Relaxed surfaces of AlW2B4 (Immm)

Miller indices refer to the conventional cell with roughly a = 3.0 Å, b = 3.2 Å, c = 13.7 Å. A slab's termination, or an adsorbate's site, needn't be the most stable one. Unless it was free, the lattice is the bulk crystal's, which may come from another functional.

A (110) slab with AlB2 beyond the crystal's formula (6 Al, 22 B and 10 W atoms), relaxed in r2SCAN:
38
Lattice="4.4286 0 0 -2.2143 6.7598 0 0 0 25.8021" pbc="T T F"
B 2.339 0.821 7.514
B 0.124 5.939 7.514
Al 0.063 0 7.624
B 1.275 2.076 7.996
B -0.94 4.684 7.996
W 3.479 2.448 8.525
W 1.265 4.312 8.525
Al 2.308 0 9.635
B 0.126 0.83 9.72
B 2.341 5.93 9.72
B 3.466 1.838 10.693
W 1.269 2.495 10.677
W -0.945 4.265 10.677
B 1.252 4.922 10.693
Al 0.174 0 11.812
B 2.403 0.858 11.823
B 0.189 5.902 11.823
B 1.336 1.816 12.901
W 3.55 2.522 12.901
W 1.336 4.238 12.901
B -0.879 4.943 12.901
Al 2.497 0 13.99
B 0.268 0.858 13.979
B 2.483 5.902 13.979
B 3.634 1.838 15.109
W 1.402 2.495 15.125
W -0.812 4.265 15.125
B 1.419 4.922 15.109
B 2.545 0.83 16.083
B 0.331 5.93 16.083
Al 0.363 0 16.168
W 3.621 2.448 17.277
W 1.407 4.312 17.277
B 1.397 2.076 17.806
B -0.818 4.684 17.806
Al 2.609 0 18.178
B 0.333 0.821 18.288
B -1.882 5.939 18.288

A (110) slab with Al4 beyond the crystal's formula (14 Al, 40 B and 20 W atoms), relaxed in r2SCAN:
74
Lattice="7.1133 0 0 2.7572 8.4172 0 0 0 30.227" pbc="T T F"
Al 6.351 0.117 8.887
Al 0.717 2.104 9.622
B 2.136 3.795 9.721
B 7.657 4.313 9.735
Al 2.015 6.044 9.786
B 3.689 4.369 10.117
B 6.762 5.716 10.146
B 5.594 1.443 10.639
B 2.136 0.243 10.651
W 3.324 2.198 10.726
W 5.775 3.743 10.75
W 7.108 7.892 10.744
W 4.672 6.376 10.791
Al 2.704 8.18 11.599
B 1.43 1.562 11.808
B 6.927 2.095 11.832
Al 1.341 4.05 11.829
B 2.786 5.885 11.922
B 8.315 6.404 11.915
W 2.661 0.03 12.924
W 5.006 1.602 12.908
B 2.702 2.351 12.872
B 6.352 3.483 12.893
W 3.999 4.252 12.891
W 6.384 5.796 12.877
B 4.071 6.573 12.939
B 7.706 7.721 12.914
B 6.219 0.005 14.014
Al 0.604 1.806 13.974
B 2.094 3.658 14.013
B 7.589 4.204 14.028
Al 9.096 6.082 14.021
B 3.484 7.9 14.029
B 1.956 0.191 15.122
B 5.648 1.306 15.105
W 3.313 2.066 15.107
W 5.648 3.628 15.111
B 3.353 4.386 15.112
B 7.008 5.527 15.115
W 4.712 6.285 15.116
W 7.048 7.847 15.12
B 1.384 1.492 16.213
B 6.877 2.014 16.198
Al 1.265 3.832 16.206
B 2.772 5.71 16.199
B 8.266 6.256 16.214
Al 9.757 8.107 16.253
W 4.943 1.466 17.303
B 2.655 2.192 17.313
B 6.29 3.34 17.288
W 3.977 4.117 17.35
W 6.362 5.662 17.336
B 4.008 6.431 17.334
W 5.355 8.311 17.319
B 7.658 7.562 17.355
B 2.045 3.51 18.312
B 7.575 4.028 18.305
Al 9.019 5.864 18.398
B 3.434 7.818 18.395
B 8.93 8.352 18.419
Al 7.656 1.734 18.628
W 5.688 3.538 19.436
W 3.253 2.022 19.483
W 4.586 6.171 19.477
W 7.036 7.715 19.501
B 2.009 0.053 19.588
B 5.468 1.254 19.576
B 3.598 4.198 20.081
B 6.672 5.545 20.11
Al 8.346 3.869 20.441
B 2.704 5.6 20.492
B 8.224 6.118 20.506
Al 9.644 7.809 20.605
Al 1.252 1.38 21.34

A (110) slab with Al4B4 beyond the crystal's formula (14 Al, 44 B and 20 W atoms), relaxed in r2SCAN:
78
Lattice="7.1133 0 0 2.7572 8.4172 0 0 0 30.227" pbc="T T F"
Al 5.046 1.646 8.675
B 6.292 0.119 9.642
B 7.665 4.288 9.72
B 3.494 7.936 9.703
Al 0.715 1.975 9.754
B 2.089 3.789 9.769
Al 9.097 6.177 9.813
B 2.273 0.171 10.061
B 6.754 5.683 10.113
B 3.509 4.458 10.468
W 3.307 2.126 10.703
W 5.734 3.725 10.718
W 4.682 6.421 10.718
W 7.108 7.896 10.742
B 5.676 1.409 10.758
Al 8.418 4.044 11.842
Al 2.739 8.218 11.82
B 1.419 1.661 11.931
B 6.919 2.145 11.875
B 2.815 5.814 11.891
B 8.354 6.383 11.925
W 2.645 0.051 12.878
W 4.988 1.589 12.923
B 2.682 2.366 12.923
B 6.312 3.506 12.9
W 4.015 4.239 12.889
W 6.404 5.795 12.874
B 4.105 6.564 12.887
B 7.741 7.694 12.908
B 6.23 0.007 14.029
Al 7.71 1.847 14.018
B 2.102 3.682 14.047
B 7.579 4.198 14.025
Al 2.001 6.056 14.018
B 3.492 7.879 14.022
B 1.969 0.179 15.098
B 5.634 1.317 15.129
W 3.309 2.065 15.143
W 5.644 3.635 15.132
B 3.348 4.399 15.123
B 7.012 5.514 15.104
W 4.717 6.279 15.095
W 7.051 7.848 15.084
B 1.373 1.489 16.198
B 6.869 2.035 16.205
Al 8.36 3.858 16.209
B 2.782 5.715 16.202
B 8.259 6.232 16.18
Al 2.651 8.067 16.209
W 4.958 1.445 17.349
B 2.619 2.22 17.319
B 6.255 3.35 17.34
W 6.346 5.674 17.338
B 4.048 6.407 17.327
B 7.679 7.547 17.304
W 5.372 8.325 17.304
W 3.956 4.118 17.353
B 2.007 3.53 18.302
B 7.546 4.099 18.336
B 8.941 8.252 18.296
Al 7.622 1.695 18.407
Al 1.943 5.869 18.385
B 3.441 7.769 18.352
B 1.927 0.088 19.469
W 3.253 2.017 19.485
W 5.678 3.493 19.509
W 4.626 6.189 19.509
W 7.054 7.787 19.524
B 6.852 5.456 19.759
B 3.606 4.231 20.114
B 5.33 1.326 20.166
Al 1.264 3.737 20.414
B 6.867 1.978 20.524
B 2.696 5.626 20.507
B 8.271 6.124 20.458
Al 9.646 7.938 20.473
B 1.312 1.378 20.585
Al 5.315 8.267 21.552

A (110) slab with Al2 beyond the crystal's formula (12 Al, 40 B and 20 W atoms), relaxed in r2SCAN:
72
Lattice="7.1133 0 0 2.7572 8.4172 0 0 0 25.8021" pbc="T T F"
Al 1.441 4.36 7.543
B 2.854 5.976 7.529
B 8.356 6.499 7.534
Al 2.679 8.127 7.634
B 4.386 6.565 7.939
Al 7.766 2.011 7.99
B 7.471 7.91 7.96
B 2.834 2.462 8.415
B 6.327 3.65 8.41
W 4.07 4.392 8.539
W 2.608 0.156 8.562
W 5.075 1.657 8.55
W 6.478 5.947 8.559
B 2.151 3.747 9.617
B 7.63 4.265 9.623
B 6.289 0.196 9.71
Al 2.056 6.241 9.659
B 3.508 8.072 9.733
B 2.027 0.362 10.708
B 5.674 1.501 10.692
W 3.38 2.206 10.706
W 5.725 3.792 10.71
B 3.408 4.54 10.669
B 7.071 5.673 10.683
W 4.714 6.439 10.698
W 7.091 7.975 10.694
Al 1.298 3.928 11.714
B 1.445 1.669 11.809
B 6.938 2.201 11.799
B 2.809 5.845 11.813
B 8.307 6.384 11.817
Al 9.828 8.322 11.8
W 2.67 0.061 12.91
W 5.009 1.627 12.91
B 2.676 2.379 12.901
B 6.363 3.5 12.901
W 4.03 4.251 12.892
W 6.369 5.817 12.893
B 4.067 6.58 12.9
B 7.729 7.715 12.902
B 6.23 0.033 13.989
B 2.101 3.678 14.003
B 7.594 4.209 13.993
Al 1.968 5.974 14.002
B 3.489 7.912 13.985
Al 7.741 1.951 14.088
B 1.968 0.206 15.119
B 5.631 1.339 15.133
W 3.314 2.086 15.092
W 5.659 3.672 15.096
B 3.364 4.377 15.11
B 7.012 5.516 15.094
W 4.706 6.321 15.108
W 7.082 7.857 15.104
B 2.75 5.682 16.092
B 8.288 6.224 16.069
Al 9.74 8.055 16.143
B 1.409 1.613 16.18
B 6.888 2.132 16.185
W 6.431 5.722 17.241
W 5.318 8.349 17.243
W 4.969 1.487 17.263
W 3.964 4.221 17.252
B 2.712 2.229 17.392
B 6.205 3.416 17.388
Al 1.273 3.868 17.812
B 4.325 6.386 17.842
B 7.41 7.731 17.863
Al 9.117 6.169 18.168
Al 7.598 1.519 18.259
B 3.44 7.797 18.268
B 8.942 8.319 18.274

A (110) slab with Al2 beyond the crystal's formula (12 Al, 40 B and 20 W atoms), relaxed in r2SCAN:
72
Lattice="4.4286 0 0 0 13.5197 0 0 0 25.8021" pbc="T T F"
Al 0.015 0 7.497
B 0.101 5.936 7.518
B 0.101 7.584 7.518
Al 2.269 6.76 7.629
B 3.487 4.623 7.909
B 3.487 8.897 7.909
B 1.206 1.86 8.434
B 1.206 11.66 8.434
W 1.262 4.293 8.502
W 1.262 9.226 8.502
W 3.426 2.466 8.578
W 3.426 11.053 8.578
Al 2.316 0 9.012
Al 0.071 6.76 9.635
B 0.171 0.855 9.651
B 2.308 5.928 9.713
B 2.308 7.592 9.713
B 0.171 12.664 9.651
B 3.472 1.793 10.709
W 1.276 2.503 10.703
W 3.475 4.256 10.666
B 1.241 4.907 10.674
B 1.241 8.613 10.674
W 3.475 9.263 10.666
W 1.276 11.017 10.703
B 3.472 11.727 10.709
Al 0.217 0 11.758
B 2.406 0.852 11.81
B 0.181 5.902 11.809
Al 2.375 6.76 11.809
B 0.181 7.618 11.809
B 2.406 12.668 11.81
B 1.336 1.811 12.901
W 3.55 2.524 12.901
W 1.336 4.258 12.901
B 3.55 4.951 12.901
B 3.55 8.568 12.901
W 1.336 9.262 12.901
W 3.55 10.995 12.901
B 1.336 11.709 12.901
Al 2.455 0 14.045
B 0.265 0.852 13.992
B 2.49 5.902 13.993
Al 0.296 6.76 13.994
B 2.49 7.618 13.993
B 0.265 12.668 13.992
B 3.628 1.793 15.093
W 1.395 2.503 15.099
W 3.625 4.256 15.136
B 1.431 4.907 15.128
B 1.431 8.613 15.128
W 3.625 9.263 15.136
W 1.395 11.017 15.099
B 3.628 11.727 15.093
B 0.363 5.928 16.089
B 0.363 7.592 16.089
B 2.5 0.855 16.151
Al 2.6 6.76 16.167
B 2.5 12.664 16.151
Al 0.355 0 16.79
W 3.674 2.466 17.225
W 3.674 11.053 17.225
W 1.409 4.293 17.301
W 1.409 9.226 17.301
B 1.465 1.86 17.369
B 1.465 11.66 17.369
B 3.613 4.623 17.893
B 3.613 8.897 17.893
Al 0.402 6.76 18.173
Al 2.656 0 18.305
B 2.571 5.936 18.284
B 2.571 7.584 18.284

A (110) slab (10 Al, 40 B and 20 W atoms), relaxed in r2SCAN:
70
Lattice="4.4286 0 0 0 13.5197 0 0 0 25.8021" pbc="T T F"
B 2.308 0.818 7.486
B 2.308 12.701 7.486
Al 0.035 0 7.612
B 1.237 2.065 7.919
B 1.237 11.455 7.919
W 3.439 2.444 8.498
B 3.455 4.809 8.515
B 3.455 8.71 8.515
W 3.439 11.076 8.498
W 1.21 4.193 8.632
Al 0.269 6.76 8.597
W 1.21 9.327 8.632
B 2.4 5.904 9.445
B 2.4 7.616 9.445
Al 2.28 0 9.619
B 0.089 0.827 9.71
B 0.089 12.692 9.71
B 3.444 1.839 10.676
W 1.242 2.507 10.656
W 3.491 4.255 10.743
B 1.277 4.984 10.699
B 1.277 8.536 10.699
W 3.491 9.265 10.743
W 1.242 11.013 10.656
B 3.444 11.681 10.676
Al 2.477 6.76 11.649
Al 0.159 0 11.81
B 2.392 0.856 11.808
B 0.209 5.916 11.793
B 0.209 7.604 11.793
B 2.392 12.663 11.808
B 1.336 1.797 12.901
W 3.55 2.512 12.901
W 1.336 4.237 12.901
B 3.55 4.958 12.901
B 3.55 8.562 12.901
W 1.336 9.283 12.901
W 3.55 11.007 12.901
B 1.336 11.723 12.901
Al 2.512 0 13.992
B 0.28 0.856 13.994
B 2.462 5.916 14.009
B 2.462 7.604 14.009
B 0.28 12.663 13.994
Al 0.195 6.76 14.153
B 3.656 1.839 15.126
W 1.43 2.507 15.146
W 3.609 4.255 15.059
B 1.395 4.984 15.103
B 1.395 8.536 15.103
W 3.609 9.265 15.059
W 1.43 11.013 15.146
B 3.656 11.681 15.126
B 2.583 0.827 16.092
B 2.583 12.692 16.092
Al 0.392 0 16.183
B 0.271 5.904 16.357
B 0.271 7.616 16.357
W 1.461 4.193 17.171
Al 2.403 6.76 17.205
W 1.461 9.327 17.171
W 3.661 2.444 17.305
B 3.645 4.809 17.287
B 3.645 8.71 17.287
W 3.661 11.076 17.305
B 1.434 2.065 17.883
B 1.434 11.455 17.883
Al 2.636 0 18.19
B 0.363 0.818 18.316
B 0.363 12.701 18.316

A (110) slab with Al4 beyond the crystal's formula (14 Al, 40 B and 20 W atoms), relaxed in r2SCAN:
74
Lattice="4.4286 0 0 0 13.5197 0 0 0 30.227" pbc="T T F"
Al 0.079 1.077 8.814
Al 2.34 13.391 9.584
B 2.406 5.917 9.726
B 2.411 7.562 9.715
Al 0.152 6.748 9.833
B 1.379 8.891 10.063
B 1.352 4.626 10.173
B 3.489 1.848 10.681
W 3.56 4.275 10.719
W 3.584 9.196 10.697
B 3.536 11.606 10.677
W 1.286 2.445 10.764
W 1.322 11.01 10.792
Al 0.236 13.465 11.48
B 2.468 0.824 11.84
Al 2.376 6.735 11.841
B 2.484 12.639 11.837
B 0.189 5.896 11.924
B 0.189 7.564 11.925
B 1.356 1.764 12.917
W 3.578 2.475 12.911
W 1.351 4.24 12.882
B 3.546 4.881 12.892
B 3.548 8.579 12.876
W 1.359 9.23 12.882
W 3.583 10.984 12.923
B 1.363 11.691 12.926
B 0.288 0.821 14.017
B 2.491 5.876 14.026
Al 0.256 6.728 14.017
B 2.489 7.591 14.026
B 0.288 12.641 14.016
Al 2.517 13.495 13.979
B 3.641 1.774 15.114
W 1.427 2.492 15.114
W 3.641 4.225 15.114
B 1.427 4.925 15.113
B 1.427 8.539 15.113
W 3.642 9.237 15.113
W 1.427 10.965 15.113
B 3.642 11.687 15.113
B 2.566 0.821 16.21
B 0.363 5.876 16.201
Al 2.598 6.728 16.21
B 0.366 7.591 16.2
B 2.566 12.64 16.211
Al 0.337 13.495 16.247
B 1.497 1.764 17.311
W 3.703 2.475 17.317
W 1.503 4.24 17.345
B 3.736 4.881 17.335
B 3.736 8.579 17.35
W 1.496 9.23 17.345
W 3.7 10.984 17.304
B 1.492 11.69 17.3
B 2.664 5.896 18.302
B 2.666 7.564 18.301
B 0.386 0.824 18.387
Al 0.479 6.735 18.386
B 0.371 12.639 18.39
Al 2.618 13.466 18.749
W 1.533 11.009 19.434
B 3.793 1.848 19.548
W 1.567 2.446 19.463
W 3.722 4.276 19.509
W 3.7 9.196 19.529
B 3.747 11.605 19.549
B 1.501 4.625 20.057
B 1.476 8.89 20.162
Al 2.702 6.747 20.394
B 0.447 5.917 20.501
B 0.443 7.562 20.512
Al 0.514 13.391 20.643
Al 2.775 1.077 21.414

A (110) slab with Al4B2 beyond the crystal's formula (14 Al, 42 B and 20 W atoms), relaxed in r2SCAN:
76
Lattice="7.1133 0 0 2.7572 8.4172 0 0 0 30.227" pbc="T T F"
Al 3.729 7.928 8.913
B 6.157 0.124 9.587
B 7.624 4.3 9.712
Al 7.677 2.066 9.785
B 2.083 3.789 9.751
Al 9.068 6.128 9.825
B 6.747 5.702 10.129
B 5.346 1.478 10.226
B 3.606 4.401 10.23
B 2.138 0.256 10.658
W 3.27 2.216 10.747
W 5.741 3.7 10.731
W 7.134 7.897 10.738
W 4.681 6.364 10.76
Al 2.701 8.218 11.685
B 1.402 1.581 11.865
B 6.938 2.146 11.915
Al 8.423 4.051 11.851
B 2.785 5.896 11.922
B 8.307 6.385 11.938
W 2.647 0.027 12.902
W 5.012 1.594 12.884
B 2.696 2.353 12.897
B 6.345 3.495 12.895
W 4 4.257 12.877
W 6.383 5.791 12.908
B 4.069 6.573 12.938
B 7.711 7.727 12.907
B 6.211 0.004 14.025
Al 0.601 1.831 14.004
B 2.098 3.667 14.018
B 7.589 4.206 14.043
Al 9.089 6.081 14.024
B 3.486 7.894 14.031
B 1.966 0.184 15.124
B 5.637 1.312 15.103
W 3.324 2.071 15.092
W 5.651 3.633 15.104
B 3.345 4.388 15.102
B 7.016 5.526 15.125
W 4.71 6.28 15.123
W 7.037 7.843 15.135
B 1.392 1.492 16.202
B 6.875 2.019 16.196
Al 1.272 3.833 16.203
B 2.772 5.707 16.184
B 8.262 6.246 16.209
Al 9.76 8.083 16.223
W 4.957 1.469 17.325
B 2.65 2.186 17.32
B 6.292 3.34 17.289
W 3.977 4.123 17.319
W 6.361 5.657 17.35
B 4.016 6.419 17.332
B 7.665 7.56 17.33
W 5.349 8.319 17.343
B 2.054 3.528 18.289
B 7.575 4.017 18.305
B 3.423 7.768 18.312
Al 1.938 5.862 18.376
B 8.958 8.332 18.362
Al 7.659 1.696 18.542
W 3.226 2.016 19.489
W 5.68 3.549 19.467
W 4.619 6.213 19.496
W 7.09 7.697 19.48
B 5.466 1.24 19.569
B 2.257 0.019 20.001
B 6.754 5.512 19.997
B 3.613 4.211 20.098
Al 1.293 3.785 20.402
Al 2.684 7.848 20.442
B 2.736 5.614 20.515
B 8.278 6.124 20.476
B 1.447 1.372 20.64
Al 6.632 1.986 21.314
